Relaxed structures from a DFT study of the bcc Mo(110) / 7.1 H atoms per nm² / bcc Mo(110) junction

They can include metastable forms and reference structures, such as a clean host or a free molecule. Learned potentials proposed many of the starting structures, and made any amorphous part.

The stack (4 H and 80 Mo atoms), relaxed in r2SCAN under constraints:
84
Lattice="7.7178 0 0 2.5726 7.2764 0 0 0 34" pbc="T T F"
Mo 3.859 0 6.5
Mo 1.286 0.91 6.5
Mo 6.431 1.819 6.5
Mo 3.859 2.729 6.5
Mo 1.286 3.638 6.5
Mo 6.431 4.548 6.5
Mo 3.859 5.457 6.5
Mo 9.004 6.367 6.5
Mo 0 0 8.728
Mo 5.145 0.91 8.728
Mo 2.573 1.819 8.728
Mo 7.718 2.729 8.728
Mo 5.145 3.638 8.728
Mo 2.573 4.548 8.728
Mo 7.718 5.457 8.728
Mo 5.145 6.367 8.728
Mo 1.295 0.91 10.948
Mo 6.427 1.821 10.947
Mo 3.856 2.733 10.963
Mo 1.293 3.641 10.953
Mo 6.425 4.551 10.957
Mo 3.864 5.453 10.965
Mo 9 6.365 10.953
Mo 6.423 7.273 10.956
Mo 7.71 2.768 13.134
Mo 2.604 7.273 13.108
Mo 5.089 0.926 13.165
Mo 2.585 1.822 13.202
Mo 5.146 3.648 13.215
Mo 2.573 4.52 13.211
Mo 7.715 5.446 13.201
Mo 5.169 6.352 13.204
H 6.399 0.443 14.346
H 8.075 2.207 14.853
H 2.932 6.776 14.873
Mo 1.415 0.87 15.545
Mo 6.366 1.921 15.502
Mo 3.861 2.711 15.492
Mo 1.328 3.652 15.511
Mo 6.439 4.557 15.488
Mo 3.924 5.384 15.52
Mo 8.97 6.242 15.51
Mo 6.427 7.272 15.495
H 6.48 0.46 16.624
Mo 5.114 0.903 17.801
Mo 2.597 1.819 17.774
Mo 7.744 2.728 17.781
Mo 5.167 3.631 17.759
Mo 2.594 4.526 17.762
Mo 7.727 5.429 17.775
Mo 5.18 6.338 17.768
Mo 2.647 7.249 17.822
Mo 1.319 0.895 20.009
Mo 6.453 1.803 20.001
Mo 3.879 2.716 20.001
Mo 1.31 3.622 20.004
Mo 6.454 4.532 20.001
Mo 3.886 5.434 20.001
Mo 9.025 6.349 20.004
Mo 6.449 7.258 20.009
Mo 5.169 0.894 22.231
Mo 2.597 1.804 22.236
Mo 7.742 2.711 22.232
Mo 5.171 3.621 22.23
Mo 2.595 4.532 22.231
Mo 7.742 5.44 22.233
Mo 5.169 6.348 22.235
Mo 2.598 7.26 22.231
Mo 1.31 0.893 24.461
Mo 6.455 1.803 24.461
Mo 3.882 2.712 24.461
Mo 1.31 3.622 24.461
Mo 6.455 4.532 24.461
Mo 3.882 5.441 24.461
Mo 9.028 6.351 24.461
Mo 6.455 7.26 24.461
Mo 5.169 0.893 26.689
Mo 2.596 1.803 26.689
Mo 7.741 2.712 26.689
Mo 5.169 3.622 26.689
Mo 2.596 4.532 26.689
Mo 7.741 5.441 26.689
Mo 5.169 6.351 26.689
Mo 2.596 7.26 26.689

The stack (4 H and 80 Mo atoms), relaxed in r2SCAN under constraints:
84
Lattice="7.7178 0 0 2.5726 7.2764 0 0 0 34" pbc="T T F"
Mo 3.859 0 6.5
Mo 1.286 0.91 6.5
Mo 6.431 1.819 6.5
Mo 3.859 2.729 6.5
Mo 1.286 3.638 6.5
Mo 6.431 4.548 6.5
Mo 3.859 5.457 6.5
Mo 9.004 6.367 6.5
Mo 0 0 8.728
Mo 5.145 0.91 8.728
Mo 2.573 1.819 8.728
Mo 7.718 2.729 8.728
Mo 5.145 3.638 8.728
Mo 2.573 4.548 8.728
Mo 7.718 5.457 8.728
Mo 5.145 6.367 8.728
Mo 3.86 0 10.959
Mo 1.286 0.912 10.959
Mo 6.43 1.816 10.959
Mo 3.86 2.727 10.955
Mo 1.286 3.637 10.957
Mo 6.428 4.549 10.959
Mo 3.863 5.459 10.957
Mo 9.003 6.369 10.957
Mo 0.005 0.001 13.186
Mo 5.14 0.916 13.191
Mo 2.586 1.813 13.187
Mo 7.707 2.733 13.183
Mo 5.145 3.629 13.189
Mo 2.578 4.546 13.172
Mo 7.716 5.458 13.179
Mo 5.143 6.374 13.193
Mo 1.319 3.632 15.331
Mo 1.283 0.944 15.399
Mo 3.884 2.708 15.444
Mo 6.382 4.569 15.408
Mo 3.874 5.399 15.398
Mo 8.98 6.407 15.369
Mo 3.873 0.001 15.45
Mo 6.427 1.811 15.45
H 7.709 4.101 16.572
H 3.85 6.813 16.587
H 1.653 3.138 17.096
H 9.352 5.875 17.105
Mo 5.149 0.921 17.737
Mo 5.145 3.622 17.742
Mo 7.706 0.056 17.81
Mo 2.633 1.754 17.771
Mo 7.691 2.682 17.797
Mo 2.671 4.515 17.801
Mo 7.665 5.501 17.808
Mo 5.195 6.334 17.776
Mo 1.305 0.902 20.01
Mo 6.43 1.818 20.011
Mo 3.882 2.712 20.005
Mo 1.297 3.635 20.018
Mo 6.44 4.537 20.011
Mo 3.876 5.456 20.012
Mo 9.015 6.362 20.024
Mo 6.447 7.275 20.013
Mo 5.159 0.904 22.24
Mo 2.587 1.813 22.238
Mo 7.732 2.721 22.238
Mo 5.156 3.633 22.24
Mo 2.59 4.539 22.239
Mo 7.729 5.449 22.239
Mo 5.161 6.361 22.239
Mo 2.586 7.272 22.24
Mo 1.3 0.904 24.468
Mo 6.445 1.813 24.468
Mo 3.872 2.723 24.468
Mo 1.3 3.632 24.468
Mo 6.445 4.542 24.468
Mo 3.872 5.451 24.468
Mo 9.017 6.361 24.468
Mo 6.445 7.27 24.468
Mo 5.159 0.904 26.695
Mo 2.586 1.813 26.695
Mo 7.731 2.723 26.695
Mo 5.159 3.632 26.695
Mo 2.586 4.542 26.695
Mo 7.731 5.451 26.695
Mo 5.159 6.361 26.695
Mo 2.586 7.27 26.695

One of the parted halves (2 H and 48 Mo atoms), relaxed in r2SCAN with the first 16 atoms held:
50
Lattice="7.7178 0 0 2.5726 7.2764 0 0 0 34" pbc="T T F"
Mo 3.859 0 6.5
Mo 1.286 0.91 6.5
Mo 6.431 1.819 6.5
Mo 3.859 2.729 6.5
Mo 1.286 3.638 6.5
Mo 6.431 4.548 6.5
Mo 3.859 5.457 6.5
Mo 9.004 6.367 6.5
Mo 0 0 8.728
Mo 5.145 0.91 8.728
Mo 2.573 1.819 8.728
Mo 7.718 2.729 8.728
Mo 5.145 3.638 8.728
Mo 2.573 4.548 8.728
Mo 7.718 5.457 8.728
Mo 5.145 6.367 8.728
Mo 3.858 0 10.955
Mo 1.287 0.91 10.955
Mo 6.43 1.819 10.956
Mo 3.86 2.729 10.956
Mo 1.286 3.638 10.955
Mo 6.432 4.548 10.955
Mo 3.859 5.455 10.956
Mo 9.004 6.369 10.956
Mo 0 0.001 13.187
Mo 5.145 0.907 13.191
Mo 2.572 1.818 13.187
Mo 7.717 2.73 13.188
Mo 5.144 3.64 13.191
Mo 2.571 4.547 13.187
Mo 7.716 5.456 13.19
Mo 5.146 6.368 13.189
Mo 3.859 0.006 15.428
Mo 1.291 0.911 15.422
Mo 6.433 1.81 15.427
Mo 3.856 2.737 15.427
Mo 8.998 3.636 15.422
Mo 6.429 4.542 15.428
Mo 3.857 5.459 15.434
Mo 9.004 6.365 15.434
Mo 7.708 0.02 17.576
Mo 5.108 0.928 17.563
Mo 2.565 1.794 17.555
Mo 7.724 2.754 17.554
Mo 5.181 3.619 17.563
Mo 2.583 4.528 17.577
Mo 7.739 5.436 17.578
Mo 5.123 6.389 17.579
H 4.242 4.927 18.643
H 8.622 6.896 18.642

One of the parted halves (2 H and 32 Mo atoms), relaxed in r2SCAN with the first 16 atoms held:
34
Lattice="7.7178 0 0 2.5726 7.2764 0 0 0 34" pbc="T T F"
Mo 3.848 0.019 24.465
Mo 1.275 0.928 24.465
Mo 6.42 1.838 24.465
Mo 3.848 2.747 24.465
Mo 8.993 3.657 24.465
Mo 6.42 4.566 24.465
Mo 3.848 5.476 24.465
Mo 8.993 6.385 24.465
Mo 7.706 0.019 26.693
Mo 5.134 0.928 26.693
Mo 2.561 1.838 26.693
Mo 7.706 2.747 26.693
Mo 5.134 3.657 26.693
Mo 2.561 4.566 26.693
Mo 7.706 5.476 26.693
Mo 5.134 6.385 26.693
H 2.956 1.302 18.995
H 7.311 3.284 18.995
Mo 3.881 0.002 20.088
Mo 1.286 0.91 20.074
Mo 6.446 1.816 20.075
Mo 3.821 2.77 20.075
Mo 8.981 3.676 20.074
Mo 6.387 4.584 20.089
Mo 3.845 5.451 20.095
Mo 8.995 6.411 20.095
Mo 7.701 0.016 22.237
Mo 5.131 0.921 22.234
Mo 2.562 1.84 22.226
Mo 7.705 2.745 22.226
Mo 5.136 3.665 22.235
Mo 2.566 4.57 22.237
Mo 7.707 5.47 22.234
Mo 5.134 6.392 22.234

One of the parted halves (3 H and 48 Mo atoms), relaxed in r2SCAN with the first 16 atoms held:
51
Lattice="7.7178 0 0 2.5726 7.2764 0 0 0 34" pbc="T T F"
Mo 3.859 0 6.5
Mo 1.286 0.91 6.5
Mo 6.431 1.819 6.5
Mo 3.859 2.729 6.5
Mo 1.286 3.638 6.5
Mo 6.431 4.548 6.5
Mo 3.859 5.457 6.5
Mo 9.004 6.367 6.5
Mo 0 0 8.728
Mo 5.145 0.91 8.728
Mo 2.573 1.819 8.728
Mo 7.718 2.729 8.728
Mo 5.145 3.638 8.728
Mo 2.573 4.548 8.728
Mo 7.718 5.457 8.728
Mo 5.145 6.367 8.728
Mo 3.859 0 10.955
Mo 1.287 0.909 10.956
Mo 6.43 1.82 10.955
Mo 3.86 2.728 10.956
Mo 1.287 3.635 10.955
Mo 6.433 4.548 10.956
Mo 3.857 5.455 10.955
Mo 9.004 6.368 10.956
Mo 0 0.002 13.185
Mo 5.145 0.907 13.191
Mo 2.57 1.82 13.188
Mo 7.717 2.728 13.19
Mo 5.148 3.635 13.188
Mo 2.574 4.546 13.186
Mo 7.717 5.457 13.185
Mo 5.146 6.368 13.186
Mo 1.295 0.906 15.429
Mo 6.425 1.815 15.432
Mo 3.854 2.732 15.433
Mo 1.291 3.638 15.426
Mo 6.424 4.541 15.421
Mo 3.861 5.468 15.411
Mo 9.004 6.364 15.431
Mo 6.437 7.267 15.421
Mo 5.147 0.935 17.601
Mo 2.574 1.78 17.571
Mo 7.721 2.748 17.591
Mo 5.152 3.658 17.562
Mo 2.581 4.516 17.575
Mo 7.699 5.48 17.575
Mo 5.139 6.368 17.56
Mo 2.608 7.215 17.572
H 8.637 6.878 18.647
H 6.058 2.363 18.668
H 1.671 3.097 18.667

One of the parted halves (1 H and 32 Mo atoms), relaxed in r2SCAN with the first 16 atoms held:
33
Lattice="7.7178 0 0 2.5726 7.2764 0 0 0 34" pbc="T T F"
Mo 3.848 0.019 24.465
Mo 1.275 0.928 24.465
Mo 6.42 1.838 24.465
Mo 3.848 2.747 24.465
Mo 8.993 3.657 24.465
Mo 6.42 4.566 24.465
Mo 3.848 5.476 24.465
Mo 8.993 6.385 24.465
Mo 7.706 0.019 26.693
Mo 5.134 0.928 26.693
Mo 2.561 1.838 26.693
Mo 7.706 2.747 26.693
Mo 5.134 3.657 26.693
Mo 2.561 4.566 26.693
Mo 7.706 5.476 26.693
Mo 5.134 6.385 26.693
H 2.182 2.371 18.996
Mo 1.289 0.915 20.075
Mo 6.407 1.846 20.099
Mo 3.858 2.732 20.078
Mo 8.977 3.677 20.087
Mo 6.417 4.548 20.099
Mo 3.843 5.489 20.098
Mo 9.011 6.386 20.1
Mo 6.443 7.262 20.102
Mo 7.705 0.014 22.238
Mo 5.137 0.927 22.232
Mo 2.563 1.835 22.226
Mo 7.708 2.75 22.229
Mo 5.14 3.657 22.237
Mo 2.558 4.566 22.23
Mo 7.704 5.481 22.237
Mo 5.132 6.382 22.233

One of the parted halves (3 H and 32 Mo atoms), relaxed in r2SCAN with the first 16 atoms held:
35
Lattice="7.7178 0 0 2.5726 7.2764 0 0 0 34" pbc="T T F"
Mo 3.848 0.019 24.465
Mo 1.275 0.928 24.465
Mo 6.42 1.838 24.465
Mo 3.848 2.747 24.465
Mo 8.993 3.657 24.465
Mo 6.42 4.566 24.465
Mo 3.848 5.476 24.465
Mo 8.993 6.385 24.465
Mo 7.706 0.019 26.693
Mo 5.134 0.928 26.693
Mo 2.561 1.838 26.693
Mo 7.706 2.747 26.693
Mo 5.134 3.657 26.693
Mo 2.561 4.566 26.693
Mo 7.706 5.476 26.693
Mo 5.134 6.385 26.693
H 2.954 1.287 18.992
H 7.317 3.303 18.981
H 2.163 5.119 18.981
Mo 8.998 3.657 20.041
Mo 1.281 0.927 20.075
Mo 6.47 1.824 20.075
Mo 3.842 2.739 20.075
Mo 6.38 4.59 20.087
Mo 3.849 5.428 20.077
Mo 8.981 6.432 20.086
Mo 6.445 7.261 20.089
Mo 7.697 0.015 22.234
Mo 5.128 0.926 22.238
Mo 2.561 1.837 22.225
Mo 7.704 2.74 22.232
Mo 5.141 3.663 22.235
Mo 2.57 4.565 22.23
Mo 7.709 5.473 22.228
Mo 5.139 6.39 22.237

One of the parted halves (2 H and 48 Mo atoms), relaxed in r2SCAN with the first 16 atoms held:
50
Lattice="7.7178 0 0 2.5726 7.2764 0 0 0 34" pbc="T T F"
Mo 3.859 0 6.5
Mo 1.286 0.91 6.5
Mo 6.431 1.819 6.5
Mo 3.859 2.729 6.5
Mo 1.286 3.638 6.5
Mo 6.431 4.548 6.5
Mo 3.859 5.457 6.5
Mo 9.004 6.367 6.5
Mo 0 0 8.728
Mo 5.145 0.91 8.728
Mo 2.573 1.819 8.728
Mo 7.718 2.729 8.728
Mo 5.145 3.638 8.728
Mo 2.573 4.548 8.728
Mo 7.718 5.457 8.728
Mo 5.145 6.367 8.728
Mo 3.859 -0.001 10.956
Mo 1.286 0.911 10.955
Mo 6.431 1.818 10.957
Mo 3.859 2.729 10.955
Mo 1.286 3.638 10.956
Mo 6.434 4.548 10.955
Mo 3.858 5.457 10.957
Mo 9.007 6.366 10.955
Mo 0.001 0 13.193
Mo 5.146 0.909 13.185
Mo 2.573 1.82 13.189
Mo 7.72 2.725 13.191
Mo 5.146 3.638 13.187
Mo 2.571 4.551 13.191
Mo 7.719 5.456 13.189
Mo 5.146 6.367 13.185
Mo 3.86 0 15.427
Mo 1.292 0.913 15.429
Mo 6.435 1.824 15.435
Mo 3.871 2.724 15.417
Mo 1.287 3.638 15.435
Mo 6.423 4.552 15.416
Mo 3.857 5.452 15.435
Mo 9.001 6.364 15.429
Mo 0.001 0 17.602
Mo 5.111 0.945 17.553
Mo 2.568 1.809 17.574
Mo 7.705 2.742 17.57
Mo 5.146 3.638 17.561
Mo 2.589 4.535 17.569
Mo 7.724 5.467 17.573
Mo 5.182 6.331 17.553
H 0.913 1.435 18.663
H 9.381 5.842 18.662

One of the parted halves (2 H and 32 Mo atoms), relaxed in r2SCAN with the first 16 atoms held:
34
Lattice="7.7178 0 0 2.5726 7.2764 0 0 0 34" pbc="T T F"
Mo 3.848 0.019 24.465
Mo 1.275 0.928 24.465
Mo 6.42 1.838 24.465
Mo 3.848 2.747 24.465
Mo 8.993 3.657 24.465
Mo 6.42 4.566 24.465
Mo 3.848 5.476 24.465
Mo 8.993 6.385 24.465
Mo 7.706 0.019 26.693
Mo 5.134 0.928 26.693
Mo 2.561 1.838 26.693
Mo 7.706 2.747 26.693
Mo 5.134 3.657 26.693
Mo 2.561 4.566 26.693
Mo 7.706 5.476 26.693
Mo 5.134 6.385 26.693
H 8.101 4.939 18.996
H 4.737 6.923 18.995
Mo 3.836 0.036 20.074
Mo 1.241 0.945 20.089
Mo 6.416 1.812 20.095
Mo 3.851 2.773 20.094
Mo 1.308 3.64 20.089
Mo 6.431 4.548 20.075
Mo 3.874 5.454 20.075
Mo 8.966 6.408 20.076
Mo 7.709 0.026 22.235
Mo 5.14 0.931 22.237
Mo 2.562 1.832 22.234
Mo 7.706 2.753 22.234
Mo 5.128 3.654 22.237
Mo 2.559 4.559 22.234
Mo 7.708 5.478 22.226
Mo 5.133 6.383 22.226

One of the parted halves (1 H and 48 Mo atoms), relaxed in r2SCAN with the first 16 atoms held:
49
Lattice="7.7178 0 0 2.5726 7.2764 0 0 0 34" pbc="T T F"
Mo 3.859 0 6.5
Mo 1.286 0.91 6.5
Mo 6.431 1.819 6.5
Mo 3.859 2.729 6.5
Mo 1.286 3.638 6.5
Mo 6.431 4.548 6.5
Mo 3.859 5.457 6.5
Mo 9.004 6.367 6.5
Mo 0 0 8.728
Mo 5.145 0.91 8.728
Mo 2.573 1.819 8.728
Mo 7.718 2.729 8.728
Mo 5.145 3.638 8.728
Mo 2.573 4.548 8.728
Mo 7.718 5.457 8.728
Mo 5.145 6.367 8.728
Mo 3.859 -0.001 10.956
Mo 1.287 0.909 10.955
Mo 6.431 1.818 10.956
Mo 3.86 2.728 10.955
Mo 1.286 3.638 10.956
Mo 6.434 4.548 10.955
Mo 3.858 5.456 10.956
Mo 9.004 6.369 10.956
Mo 0.001 0.001 13.19
Mo 5.147 0.906 13.191
Mo 2.572 1.818 13.188
Mo 7.717 2.729 13.189
Mo 5.146 3.638 13.188
Mo 2.573 4.548 13.186
Mo 7.717 5.457 13.191
Mo 5.145 6.368 13.188
Mo 3.861 0.001 15.434
Mo 1.292 0.908 15.424
Mo 6.43 1.816 15.433
Mo 3.856 2.733 15.423
Mo 1.286 3.635 15.429
Mo 6.431 4.543 15.424
Mo 3.861 5.456 15.429
Mo 9.006 6.364 15.437
Mo 2.598 4.514 17.546
Mo 5.128 0.93 17.566
Mo 2.567 1.8 17.555
Mo 7.717 2.741 17.551
Mo 5.164 3.639 17.553
Mo 7.728 5.442 17.579
Mo 5.134 6.373 17.553
Mo 2.584 7.266 17.578
H 8.631 6.89 18.643

One of the parted halves (3 H and 32 Mo atoms), relaxed in r2SCAN with the first 16 atoms held:
35
Lattice="7.7178 0 0 2.5726 7.2764 0 0 0 34" pbc="T T F"
Mo 3.848 0.019 24.465
Mo 1.275 0.928 24.465
Mo 6.42 1.838 24.465
Mo 3.848 2.747 24.465
Mo 8.993 3.657 24.465
Mo 6.42 4.566 24.465
Mo 3.848 5.476 24.465
Mo 8.993 6.385 24.465
Mo 7.706 0.019 26.693
Mo 5.134 0.928 26.693
Mo 2.561 1.838 26.693
Mo 7.706 2.747 26.693
Mo 5.134 3.657 26.693
Mo 2.561 4.566 26.693
Mo 7.706 5.476 26.693
Mo 5.134 6.385 26.693
H 7.314 0.575 18.982
H 2.166 2.391 18.979
H 5.527 5.831 18.992
Mo 1.281 0.929 20.041
Mo 3.842 0.008 20.075
Mo 6.379 1.862 20.088
Mo 3.849 2.698 20.076
Mo 8.982 3.702 20.085
Mo 6.447 4.532 20.089
Mo 3.853 5.475 20.076
Mo 9.042 6.371 20.075
Mo 7.705 0.011 22.231
Mo 5.141 0.934 22.235
Mo 2.57 1.836 22.23
Mo 7.709 2.743 22.228
Mo 5.139 3.661 22.237
Mo 2.552 4.562 22.234
Mo 7.701 5.473 22.238
Mo 5.134 6.384 22.224

One of the parted halves (2 H and 40 Mo atoms), relaxed in r2SCAN with the first 16 atoms held:
42
Lattice="7.7178 0 0 2.5726 7.2764 0 0 0 34" pbc="T T F"
Mo 3.859 0 6.5
Mo 1.286 0.91 6.5
Mo 6.431 1.819 6.5
Mo 3.859 2.729 6.5
Mo 1.286 3.638 6.5
Mo 6.431 4.548 6.5
Mo 3.859 5.457 6.5
Mo 9.004 6.367 6.5
Mo 0 0 8.728
Mo 5.145 0.91 8.728
Mo 2.573 1.819 8.728
Mo 7.718 2.729 8.728
Mo 5.145 3.638 8.728
Mo 2.573 4.548 8.728
Mo 7.718 5.457 8.728
Mo 5.145 6.367 8.728
Mo 3.858 0 10.955
Mo 1.285 0.908 10.959
Mo 6.433 1.821 10.959
Mo 3.86 2.729 10.955
Mo 1.286 3.636 10.959
Mo 6.432 4.547 10.956
Mo 3.858 5.458 10.956
Mo 9.004 6.369 10.959
Mo 5.144 0.913 13.203
Mo 2.574 1.817 13.203
Mo 7.72 2.736 13.196
Mo 5.152 3.641 13.191
Mo 2.574 4.539 13.196
Mo 7.716 5.467 13.195
Mo 5.139 6.364 13.191
Mo 2.571 7.27 13.196
Mo 1.307 0.889 15.344
Mo 6.411 1.84 15.344
Mo 3.848 2.75 15.343
Mo 8.968 3.655 15.327
Mo 6.427 4.524 15.321
Mo 3.864 5.481 15.321
Mo 9.04 6.351 15.327
Mo 6.443 7.256 15.343
H 5.531 0.382 16.41
H 2.187 2.347 16.41

One of the parted halves (2 H and 40 Mo atoms), relaxed in r2SCAN with the first 16 atoms held:
42
Lattice="7.7178 0 0 2.5726 7.2764 0 0 0 34" pbc="T T F"
Mo 3.848 0.019 24.465
Mo 1.275 0.928 24.465
Mo 6.42 1.838 24.465
Mo 3.848 2.747 24.465
Mo 8.993 3.657 24.465
Mo 6.42 4.566 24.465
Mo 3.848 5.476 24.465
Mo 8.993 6.385 24.465
Mo 7.706 0.019 26.693
Mo 5.134 0.928 26.693
Mo 2.561 1.838 26.693
Mo 7.706 2.747 26.693
Mo 5.134 3.657 26.693
Mo 2.561 4.566 26.693
Mo 7.706 5.476 26.693
Mo 5.134 6.385 26.693
H 4.232 4.949 16.782
H 8.608 6.912 16.783
Mo 7.695 0.04 17.85
Mo 2.572 4.546 17.849
Mo 7.728 5.454 17.849
Mo 5.113 6.407 17.849
Mo 5.098 0.944 17.866
Mo 2.558 1.813 17.872
Mo 7.711 2.771 17.872
Mo 5.17 3.642 17.865
Mo 3.85 0.026 19.997
Mo 1.282 0.931 20.002
Mo 6.422 1.829 19.997
Mo 3.846 2.756 19.997
Mo 8.987 3.654 20.001
Mo 6.418 4.559 19.997
Mo 3.847 5.479 19.989
Mo 8.993 6.383 19.989
Mo 7.708 0.019 22.237
Mo 5.134 0.926 22.234
Mo 2.562 1.837 22.237
Mo 7.706 2.749 22.237
Mo 5.133 3.659 22.234
Mo 2.56 4.567 22.237
Mo 7.705 5.474 22.234
Mo 5.135 6.387 22.234
